Relaxed structures: amorphous Y0.7Mg0.3O1.35 on 4H-SiC

The learned potential PET-MAD made the insulator by melting and quenching. DFT then relaxed each cell, the stacks only partly.

A periodic stack with two interfaces, and hydrogen caps where the channel is cut (C120H24Mg12O66Si120Y28), relaxed in r2SCAN:
370
Lattice="9.2284 5.328 0 -9.2284 5.328 0 0 0 44.7637" pbc="T T T"
Si 1.505 2.642 0.025
Si -4.626 2.676 0.009
Si -0.007 5.317 0.018
Si 3.055 5.324 0.029
Si 1.565 8.025 0.046
C -0.039 1.766 0.615
C 3.06 1.766 0.6
C -1.563 4.423 0.568
C 1.522 4.429 0.64
C 4.578 4.432 0.647
C 7.661 4.426 0.616
C -7.701 4.467 0.617
C -4.61 4.46 0.6
C -3.082 7.13 0.593
C 0.002 7.11 0.599
C 3.074 7.104 0.64
C 6.126 7.084 0.603
Si -0.01 1.773 2.507
Si -7.691 4.449 2.509
Si -4.612 4.447 2.497
Si -1.545 4.432 2.489
Si 1.536 4.437 2.521
Si 4.609 4.437 2.521
Si -6.154 7.099 2.502
Si -3.076 7.111 2.497
Si -0.002 7.106 2.506
Si 3.078 7.102 2.522
Si 6.151 7.1 2.502
Si -1.544 9.762 2.505
C -1.538 0.888 3.142
C 1.538 0.888 3.142
C -6.152 3.552 3.142
C -3.076 3.552 3.142
C 0 3.552 3.142
C 3.076 3.552 3.142
C 6.152 3.552 3.142
C -4.614 6.216 3.142
C -1.538 6.216 3.142
C 1.538 6.216 3.142
C 4.614 6.216 3.142
C 0 8.88 3.142
Si -1.538 0.888 5.036
Si 1.538 0.888 5.036
Si -6.152 3.552 5.036
Si -3.076 3.552 5.036
Si 0 3.552 5.036
Si 3.076 3.552 5.036
Si 6.152 3.552 5.036
Si -4.614 6.216 5.036
Si -1.538 6.216 5.036
Si 1.538 6.216 5.036
Si 4.614 6.216 5.036
Si 0 8.88 5.036
C -3.076 1.776 5.666
C 0 1.776 5.666
C 3.076 1.776 5.666
C -7.69 4.44 5.666
C -4.614 4.44 5.666
C -1.538 4.44 5.666
C 1.538 4.44 5.666
C 4.614 4.44 5.666
C 7.69 4.44 5.666
C -3.076 7.104 5.666
C 0 7.104 5.666
C 3.076 7.104 5.666
Si -3.076 1.776 7.554
Si 0 1.776 7.554
Si 3.076 1.776 7.554
Si -7.69 4.44 7.554
Si -4.614 4.44 7.554
Si -1.538 4.44 7.554
Si 1.538 4.44 7.554
Si 4.614 4.44 7.554
Si 7.69 4.44 7.554
Si -3.076 7.104 7.554
Si 0 7.104 7.554
Si 3.076 7.104 7.554
C 0 0 8.178
C -4.614 2.664 8.178
C -1.538 2.664 8.178
C 1.538 2.664 8.178
C 4.614 2.664 8.178
C -6.152 5.328 8.178
C -3.076 5.328 8.178
C 0 5.328 8.178
C 3.076 5.328 8.178
C 6.152 5.328 8.178
C -1.538 7.992 8.178
C 1.538 7.992 8.178
Si 0 0 10.071
Si -4.614 2.664 10.071
Si -1.538 2.664 10.071
Si 1.538 2.664 10.071
Si 4.614 2.664 10.071
Si -6.152 5.328 10.071
Si -3.076 5.328 10.071
Si 0 5.328 10.071
Si 3.076 5.328 10.071
Si 6.152 5.328 10.071
Si -1.538 7.992 10.071
Si 1.538 7.992 10.071
C -3.076 1.776 10.702
C 0 1.776 10.702
C 3.076 1.776 10.702
C -7.69 4.44 10.702
C -4.614 4.44 10.702
C -1.538 4.44 10.702
C 1.538 4.44 10.702
C 4.614 4.44 10.702
C 7.69 4.44 10.702
C -3.076 7.104 10.702
C 0 7.104 10.702
C 3.076 7.104 10.702
H -3.076 1.776 11.772
H 0 1.776 11.772
H 3.076 1.776 11.772
H -7.69 4.44 11.772
H -4.614 4.44 11.772
H -1.538 4.44 11.772
H 1.538 4.44 11.772
H 4.614 4.44 11.772
H 7.69 4.44 11.772
H -3.076 7.104 11.772
H 0 7.104 11.772
H 3.076 7.104 11.772
H -3.076 1.776 15.632
H 0 1.776 15.632
H 3.076 1.776 15.632
H -7.69 4.44 15.632
H -4.614 4.44 15.632
H -1.538 4.44 15.632
H 1.538 4.44 15.632
H 4.614 4.44 15.632
H 7.69 4.44 15.632
H -3.076 7.104 15.632
H 0 7.104 15.632
H 3.076 7.104 15.632
C -3.076 1.776 16.702
C 0 1.776 16.702
C 3.076 1.776 16.702
C -7.69 4.44 16.702
C -4.614 4.44 16.702
C -1.538 4.44 16.702
C 1.538 4.44 16.702
C 4.614 4.44 16.702
C 7.69 4.44 16.702
C -3.076 7.104 16.702
C 0 7.104 16.702
C 3.076 7.104 16.702
Si 0 0 17.333
Si -4.614 2.664 17.333
Si -1.538 2.664 17.333
Si 1.538 2.664 17.333
Si 4.614 2.664 17.333
Si -6.152 5.328 17.333
Si -3.076 5.328 17.333
Si 0 5.328 17.333
Si 3.076 5.328 17.333
Si 6.152 5.328 17.333
Si -1.538 7.992 17.333
Si 1.538 7.992 17.333
C 0 0 19.227
C -4.614 2.664 19.227
C -1.538 2.664 19.227
C 1.538 2.664 19.227
C 4.614 2.664 19.227
C -6.152 5.328 19.227
C -3.076 5.328 19.227
C 0 5.328 19.227
C 3.076 5.328 19.227
C 6.152 5.328 19.227
C -1.538 7.992 19.227
C 1.538 7.992 19.227
Si -3.076 1.776 19.85
Si 0 1.776 19.85
Si 3.076 1.776 19.85
Si -7.69 4.44 19.85
Si -4.614 4.44 19.85
Si -1.538 4.44 19.85
Si 1.538 4.44 19.85
Si 4.614 4.44 19.85
Si 7.69 4.44 19.85
Si -3.076 7.104 19.85
Si 0 7.104 19.85
Si 3.076 7.104 19.85
C -3.076 1.776 21.738
C 0 1.776 21.738
C 3.076 1.776 21.738
C -7.69 4.44 21.738
C -4.614 4.44 21.738
C -1.538 4.44 21.738
C 1.538 4.44 21.738
C 4.614 4.44 21.738
C 7.69 4.44 21.738
C -3.076 7.104 21.738
C 0 7.104 21.738
C 3.076 7.104 21.738
Si -1.538 0.888 22.369
Si 1.538 0.888 22.369
Si -6.152 3.552 22.369
Si -3.076 3.552 22.369
Si 0 3.552 22.369
Si 3.076 3.552 22.369
Si 6.152 3.552 22.369
Si -4.614 6.216 22.369
Si -1.538 6.216 22.369
Si 1.538 6.216 22.369
Si 4.614 6.216 22.369
Si 0 8.88 22.369
C -1.538 0.888 24.262
C 1.538 0.888 24.262
C -6.152 3.552 24.262
C -3.076 3.552 24.262
C 0 3.552 24.262
C 3.076 3.552 24.262
C 6.152 3.552 24.262
C -4.614 6.216 24.262
C -1.538 6.216 24.262
C 1.538 6.216 24.262
C 4.614 6.216 24.262
C 0 8.88 24.262
Si -3.071 1.78 24.915
Si -0.003 1.776 24.935
Si 3.069 1.778 24.901
Si -7.692 4.441 24.914
Si -4.616 4.441 24.888
Si -1.534 4.434 24.905
Si 1.536 4.437 24.896
Si 4.622 4.44 24.866
Si -3.078 7.105 24.874
Si 0.003 7.104 24.895
Si 3.077 7.106 24.873
Si -1.53 9.771 24.902
C 4.64 4.443 26.723
C 3.083 7.109 26.742
C -3.068 1.788 26.832
C 3.061 1.787 26.801
C -7.681 4.443 26.824
C -4.609 4.45 26.77
C -1.523 4.44 26.811
C 1.542 4.447 26.789
C -3.081 7.11 26.754
C 0.008 7.112 26.787
C -1.515 9.778 26.799
C -0.004 1.784 26.905
Si 4.61 2.687 27.349
Si 3.115 5.331 27.317
Si -4.633 2.675 27.387
Si -6.131 5.332 27.448
Si -3.068 5.336 27.355
Si 0.014 5.348 27.446
Si 6.155 5.314 27.424
Si -1.543 7.994 27.359
Si 1.566 7.98 27.406
Si -1.553 2.692 27.517
Si 1.546 2.697 27.462
Si 0.017 10.638 27.502
O 3.235 5.294 28.928
O 4.591 2.726 28.991
O 6.203 5.267 29.043
O -3.066 5.357 29.004
O -1.606 7.948 29.003
O 4.504 8.04 29.024
O 0.03 5.341 29.074
O -6.116 5.365 29.072
O 1.629 7.905 29.051
O -1.601 2.753 29.238
O 1.578 2.777 29.176
O 0.042 10.601 29.201
Mg 3.24 3.671 30.024
Y -3.206 7.096 30.267
Y -3.426 3.722 30.442
Y 3.141 6.829 30.403
Y -0.033 8.323 30.421
Y 7.395 6.099 30.517
Y -7.371 6.239 30.511
Y 0.214 4.019 30.679
O 2.27 4.906 31.271
O 5.315 7.02 31.407
O -3.938 5.553 31.618
O -1.236 6.592 31.601
O 3.363 2.42 31.654
O -1.061 9.75 31.738
O 0.069 1.833 31.761
O 1.553 7.658 31.884
O -7.15 5.085 32.424
O -2.154 3.62 32.453
Mg 0.332 6.424 32.748
Mg -2.394 5.531 32.823
O 0.499 4.509 33.139
Y -5.352 6.144 33.184
Y -0.004 0.038 33.333
Y 2.774 4.275 33.304
Mg -0.621 2.859 33.424
Y 5.617 7.4 33.581
Y 2.344 8.477 33.776
O 3.528 6.55 33.868
O -1.671 1.138 34.093
O -4.877 4.047 34.08
O -3.241 6.495 34.408
O 3.276 2.39 34.623
O 0.203 6.943 34.61
O 1.2 9.855 35.067
O 5.415 4.846 35.224
Mg 0.336 4.976 35.185
O 0.096 2.819 35.259
O 2.23 4.747 35.519
Mg -1.521 6.917 35.455
Mg -3.665 4.555 35.624
Y -4.118 8.166 35.826
O -3.306 2.546 35.916
O -1.591 5.048 36.038
Y 3.698 6.152 36.097
Y 1.94 2.743 36.436
Y 6.942 5.868 36.462
Mg -1.227 3.265 36.578
O -2.415 7.61 37.099
Y 1.365 9.575 37.161
O 2.889 7.838 37.297
O -4.163 4.925 37.529
O -0.723 9.995 37.481
O 3.899 2.965 37.597
O 0.501 3.972 37.779
O 5.126 5.791 37.82
O -7.431 6.323 37.902
O -1.824 2.328 38.175
Y -2.086 5.688 38.238
Y -4.177 2.648 38.375
Mg -1.483 8.653 38.667
O -0.5 6.914 38.89
Y -5.34 6.274 38.955
Y 0.161 2.089 39.122
Mg 4.699 4.238 39.167
Y 1.224 5.596 39.339
O -3.26 5.818 40.128
O 6.594 3.977 40.172
O 3.254 5.204 40.202
O -6.036 4.679 40.3
O 4.145 2.557 40.367
O 0.025 0.509 40.533
O -4.036 2.423 40.512
O 0.711 3.738 40.574
O 1.382 7.275 40.8
Y -3.176 7.593 41.611
Y -4.269 4.371 41.684
Y -7.762 4.596 41.71
Y 7.36 5.892 41.703
Y 3.376 6.892 41.665
Y 2.876 3.551 41.785
Mg -0.127 3.572 42.325
Mg 0.196 7.043 42.357
O -1.594 2.526 43.021
O -6.125 5.257 43.048
O -1.444 7.932 43.035
O -4.664 2.726 43.142
O 1.419 2.679 43.148
O 4.52 2.722 43.109
O 6.037 5.201 43.133
O 0.011 5.307 43.13
O 3.035 5.309 43.138
O 9.085 5.277 43.118
O -3.081 5.53 43.062
O 1.628 8.082 43.164
Si -1.588 2.62 44.702
Si -6.151 5.325 44.704
Si -3.079 5.372 44.704
Si -1.537 7.999 44.709
Si 4.583 2.676 44.756
Si 6.1 5.292 44.758
Si 9.182 5.318 44.758

A periodic stack with two interfaces, and hydrogen caps where the channel is cut (C120H24Mg12O66Si120Y28), relaxed in r2SCAN:
370
Lattice="9.2284 5.328 0 -9.2284 5.328 0 0 0 44.7317" pbc="T T T"
Si 1.529 2.645 0.019
Si 0.028 5.335 0.002
Si 6.137 5.291 0.012
Si 9.208 5.322 0.025
Si 4.606 7.981 0.025
Si 3.069 5.304 0.071
C -3.076 7.095 0.544
C -0.015 1.77 0.628
C -4.625 4.446 0.577
C -1.537 4.428 0.572
C -6.165 7.091 0.64
C 0.013 7.107 0.618
C 3.076 7.099 0.642
C 6.158 7.095 0.587
C -1.549 9.76 0.644
C 1.521 9.756 0.627
C 1.531 4.422 0.654
C 4.609 4.423 0.659
Si -3.071 1.774 2.503
Si -0.006 1.777 2.514
Si -4.616 4.444 2.494
Si -1.539 4.435 2.492
Si 1.536 4.434 2.524
Si 4.615 4.434 2.526
Si -6.154 7.101 2.515
Si -3.076 7.1 2.483
Si 0.004 7.107 2.509
Si 3.075 7.105 2.524
Si -1.54 9.764 2.519
Si 1.535 9.764 2.512
C -1.538 0.888 3.142
C 1.538 0.888 3.142
C -6.152 3.552 3.142
C -3.076 3.552 3.142
C 0 3.552 3.142
C 3.076 3.552 3.142
C 6.152 3.552 3.142
C -4.614 6.216 3.142
C -1.538 6.216 3.142
C 1.538 6.216 3.142
C 4.614 6.216 3.142
C 0 8.88 3.142
Si -1.538 0.888 5.036
Si 1.538 0.888 5.036
Si -6.152 3.552 5.036
Si -3.076 3.552 5.036
Si 0 3.552 5.036
Si 3.076 3.552 5.036
Si 6.152 3.552 5.036
Si -4.614 6.216 5.036
Si -1.538 6.216 5.036
Si 1.538 6.216 5.036
Si 4.614 6.216 5.036
Si 0 8.88 5.036
C -3.076 1.776 5.666
C 0 1.776 5.666
C 3.076 1.776 5.666
C -7.69 4.44 5.666
C -4.614 4.44 5.666
C -1.538 4.44 5.666
C 1.538 4.44 5.666
C 4.614 4.44 5.666
C 7.69 4.44 5.666
C -3.076 7.104 5.666
C 0 7.104 5.666
C 3.076 7.104 5.666
Si -3.076 1.776 7.554
Si 0 1.776 7.554
Si 3.076 1.776 7.554
Si -7.69 4.44 7.554
Si -4.614 4.44 7.554
Si -1.538 4.44 7.554
Si 1.538 4.44 7.554
Si 4.614 4.44 7.554
Si 7.69 4.44 7.554
Si -3.076 7.104 7.554
Si 0 7.104 7.554
Si 3.076 7.104 7.554
C 0 0 8.178
C -4.614 2.664 8.178
C -1.538 2.664 8.178
C 1.538 2.664 8.178
C 4.614 2.664 8.178
C -6.152 5.328 8.178
C -3.076 5.328 8.178
C 0 5.328 8.178
C 3.076 5.328 8.178
C 6.152 5.328 8.178
C -1.538 7.992 8.178
C 1.538 7.992 8.178
Si 0 0 10.071
Si -4.614 2.664 10.071
Si -1.538 2.664 10.071
Si 1.538 2.664 10.071
Si 4.614 2.664 10.071
Si -6.152 5.328 10.071
Si -3.076 5.328 10.071
Si 0 5.328 10.071
Si 3.076 5.328 10.071
Si 6.152 5.328 10.071
Si -1.538 7.992 10.071
Si 1.538 7.992 10.071
C -3.076 1.776 10.702
C 0 1.776 10.702
C 3.076 1.776 10.702
C -7.69 4.44 10.702
C -4.614 4.44 10.702
C -1.538 4.44 10.702
C 1.538 4.44 10.702
C 4.614 4.44 10.702
C 7.69 4.44 10.702
C -3.076 7.104 10.702
C 0 7.104 10.702
C 3.076 7.104 10.702
H -3.076 1.776 11.772
H 0 1.776 11.772
H 3.076 1.776 11.772
H -7.69 4.44 11.772
H -4.614 4.44 11.772
H -1.538 4.44 11.772
H 1.538 4.44 11.772
H 4.614 4.44 11.772
H 7.69 4.44 11.772
H -3.076 7.104 11.772
H 0 7.104 11.772
H 3.076 7.104 11.772
H -3.076 1.776 15.632
H 0 1.776 15.632
H 3.076 1.776 15.632
H -7.69 4.44 15.632
H -4.614 4.44 15.632
H -1.538 4.44 15.632
H 1.538 4.44 15.632
H 4.614 4.44 15.632
H 7.69 4.44 15.632
H -3.076 7.104 15.632
H 0 7.104 15.632
H 3.076 7.104 15.632
C -3.076 1.776 16.702
C 0 1.776 16.702
C 3.076 1.776 16.702
C -7.69 4.44 16.702
C -4.614 4.44 16.702
C -1.538 4.44 16.702
C 1.538 4.44 16.702
C 4.614 4.44 16.702
C 7.69 4.44 16.702
C -3.076 7.104 16.702
C 0 7.104 16.702
C 3.076 7.104 16.702
Si 0 0 17.333
Si -4.614 2.664 17.333
Si -1.538 2.664 17.333
Si 1.538 2.664 17.333
Si 4.614 2.664 17.333
Si -6.152 5.328 17.333
Si -3.076 5.328 17.333
Si 0 5.328 17.333
Si 3.076 5.328 17.333
Si 6.152 5.328 17.333
Si -1.538 7.992 17.333
Si 1.538 7.992 17.333
C 0 0 19.227
C -4.614 2.664 19.227
C -1.538 2.664 19.227
C 1.538 2.664 19.227
C 4.614 2.664 19.227
C -6.152 5.328 19.227
C -3.076 5.328 19.227
C 0 5.328 19.227
C 3.076 5.328 19.227
C 6.152 5.328 19.227
C -1.538 7.992 19.227
C 1.538 7.992 19.227
Si -3.076 1.776 19.85
Si 0 1.776 19.85
Si 3.076 1.776 19.85
Si -7.69 4.44 19.85
Si -4.614 4.44 19.85
Si -1.538 4.44 19.85
Si 1.538 4.44 19.85
Si 4.614 4.44 19.85
Si 7.69 4.44 19.85
Si -3.076 7.104 19.85
Si 0 7.104 19.85
Si 3.076 7.104 19.85
C -3.076 1.776 21.738
C 0 1.776 21.738
C 3.076 1.776 21.738
C -7.69 4.44 21.738
C -4.614 4.44 21.738
C -1.538 4.44 21.738
C 1.538 4.44 21.738
C 4.614 4.44 21.738
C 7.69 4.44 21.738
C -3.076 7.104 21.738
C 0 7.104 21.738
C 3.076 7.104 21.738
Si -1.538 0.888 22.369
Si 1.538 0.888 22.369
Si -6.152 3.552 22.369
Si -3.076 3.552 22.369
Si 0 3.552 22.369
Si 3.076 3.552 22.369
Si 6.152 3.552 22.369
Si -4.614 6.216 22.369
Si -1.538 6.216 22.369
Si 1.538 6.216 22.369
Si 4.614 6.216 22.369
Si 0 8.88 22.369
C -1.538 0.888 24.262
C 1.538 0.888 24.262
C -6.152 3.552 24.262
C -3.076 3.552 24.262
C 0 3.552 24.262
C 3.076 3.552 24.262
C 6.152 3.552 24.262
C -4.614 6.216 24.262
C -1.538 6.216 24.262
C 1.538 6.216 24.262
C 4.614 6.216 24.262
C 0 8.88 24.262
Si -3.075 1.779 24.915
Si 0.007 1.774 24.912
Si 3.081 1.778 24.891
Si -7.693 4.442 24.887
Si -4.615 4.438 24.882
Si -1.534 4.437 24.891
Si 1.538 4.444 24.898
Si 4.613 4.437 24.918
Si 7.689 4.448 24.904
Si -3.077 7.108 24.878
Si -0.008 7.098 24.867
Si 3.084 7.097 24.885
C -0.023 7.098 26.728
C -3.07 1.794 26.828
C 0.032 1.776 26.829
C -4.615 4.446 26.76
C -1.529 4.436 26.784
C 4.609 4.432 26.844
C 1.539 4.458 26.788
C 7.684 4.469 26.811
C -6.136 7.109 26.775
C -3.067 7.114 26.752
C 3.093 7.095 26.764
C 1.536 9.764 26.785
Si -3.075 5.335 27.339
Si 1.527 7.954 27.294
Si -4.632 2.685 27.437
Si -1.504 2.672 27.431
Si 1.585 2.694 27.425
Si -6.146 5.335 27.364
Si -0.001 5.336 27.41
Si 3.068 5.338 27.444
Si -4.592 7.959 27.439
Si -1.538 8.011 27.362
Si 6.13 5.351 27.464
Si 0.009 10.648 27.456
O 1.472 7.814 28.904
O -6.145 5.325 29.016
O -3.065 5.405 28.975
O -1.566 8.028 29.014
O -1.398 2.668 29.089
O -4.668 2.76 29.068
O 1.712 2.764 29.059
O 2.989 5.335 29.104
O -0.025 5.424 29.058
O 6.101 5.379 29.117
O -4.571 7.829 29.1
O 0.036 10.594 29.135
Mg -1.547 6.279 29.863
Mg 1.484 6.23 30.02
Y 1.836 9.331 30.283
Y -3.074 2.593 30.448
Y 7.367 4.334 30.435
Y -4.612 5.856 30.442
Y 0.325 1.96 30.48
Y 3.524 3.726 30.495
O -1.754 1.088 31.419
O -2.808 4.59 31.417
O 2.703 1.932 31.59
O 1.632 7.43 31.569
O -5.637 4.28 31.663
O -1.159 6.944 31.735
O 0.353 3.719 31.782
O 0.416 10.128 31.834
O 5.517 3.4 31.955
Mg -1.008 4.949 32.224
O 3.071 4.977 32.442
Mg 0.376 8.349 32.805
Y 3.261 7.274 33.017
Mg 1.75 3.333 33.071
Y -6.638 5.641 33.146
Mg -3.57 4.315 33.24
Y -2.604 7.291 33.306
Y 8.227 5.814 33.352
O -3.841 2.362 33.455
Mg 4.378 4.134 33.571
O -4.547 6.008 33.72
O 0.832 1.598 33.756
O -1.869 5.203 33.934
O -1.188 8.955 33.905
O 2.065 8.93 33.994
O 2.809 3.533 34.937
O 5.503 4.481 35.116
O 3.326 6.871 35.308
O -1.387 0.872 35.529
Y 5.612 6.794 35.717
Y -5.923 3.87 35.889
Y 0.68 1.806 35.965
Y -1.793 5.014 36.097
Y -1.794 9.188 36.12
Y 1.961 5.311 36.151
O -3.696 3.739 36.268
O 0.141 3.954 36.285
O -1.261 7.1 36.295
Mg 4.318 3.545 36.428
O -7.098 5.583 36.474
O 3.414 4.841 37.619
O -3.484 8.404 37.709
O 5.829 6.652 37.909
O -0.522 9.553 37.903
O 3.157 8.738 37.951
O 0.339 1.741 38.137
O 0.949 5.918 38.11
O -1.813 4.96 38.36
Y -7.736 4.912 38.625
Y -0.714 7.321 38.558
Y -3.724 3.575 38.71
Y 0.069 3.847 38.693
Y 7.735 6.064 38.971
Y 2.73 6.884 39.049
Mg 4.782 4.558 39.123
Mg -3.771 7.084 39.261
O -4.54 5.37 39.725
O 1.086 8.176 39.838
O -1.992 2.721 40.132
O 4.382 3.008 40.319
O -1.979 7.32 40.313
O 6.37 5.101 40.367
O 0.328 0.232 40.471
O 3.368 5.601 40.603
O 4.325 8.062 40.551
O 0.638 3.663 40.762
Y 2.752 3.736 41.685
Y -1.196 4.546 41.738
Y 6.005 6.889 41.659
Y -4.851 4.657 41.772
Y -3.142 8.665 41.767
Y 0.199 8.979 41.754
Mg 0.262 1.615 41.987
Mg 3.051 6.938 42.145
O -1.498 2.616 42.966
O -3.053 5.19 42.97
O 1.497 2.602 43.126
O 4.466 2.728 43.086
O 6.11 5.23 43.103
O -6.302 5.34 43.074
O 0.055 5.373 43.11
O 9.182 5.351 43.125
O 1.639 7.991 43.053
O 4.571 7.955 43.091
O -1.417 8.106 43.069
O 3.053 5.318 43.183
Si -1.526 2.644 44.68
Si 4.57 2.661 44.722
Si -6.205 5.336 44.704
Si -3.073 5.308 44.659
Si -1.51 8.002 44.716
Si 1.554 7.987 44.724
